Relaxed surfaces of WS2 (R3m)

Miller indices refer to the conventional cell with roughly a = 3.2 Å, c = 18.5 Å. A slab's termination, or an adsorbate's site, needn't be the most stable one. Unless it was free, the lattice is the bulk crystal's, which may come from another functional.

A (11-20) slab (20 S and 10 W atoms), relaxed in r2SCAN+rVV10:
30
Lattice="5.4964 0 0 1.8321 6.2708 0 0 0 29.02" pbc="T T F"
S 3.711 1.601 7.276
S 5.561 4.71 7.27
W 5.313 0.025 7.649
W 2.688 0.015 8.86
S 0.967 1.637 8.994
S 2.798 4.671 8.98
W 0.045 0.011 10.541
S 3.662 1.535 10.512
S 5.494 4.758 10.505
W 2.743 0.007 12.133
S 0.917 1.573 12.144
S 2.75 4.713 12.139
W 5.496 0.006 13.722
S 3.664 1.569 13.71
S 5.496 4.714 13.708
W 2.748 0.006 15.298
S 0.916 1.569 15.31
S 2.748 4.714 15.311
W 5.491 0.007 16.887
S 3.665 1.573 16.876
S 5.498 4.713 16.881
W 2.793 0.011 18.479
S 0.914 1.535 18.508
S 2.746 4.758 18.515
S 3.715 1.637 20.026
S 5.546 4.671 20.04
W 5.437 0.015 20.16
W 2.565 0.025 21.371
S 0.962 1.601 21.744
S 2.813 4.71 21.75

A (0001) slab (6 S and 3 W atoms), relaxed in r2SCAN+rVV10 with the first 3 atoms held:
9
Lattice="3.1733 0 0 -1.5867 2.7482 0 0 0 30.4008" pbc="T T F"
S 0 1.832 13.641
W 1.587 0.916 15.2
S 0 1.832 16.76
S 0 0 7.366
W 0 1.832 8.928
S 0 0 10.489
S 1.587 0.916 19.912
W 0 0 21.473
S 1.587 0.916 23.034
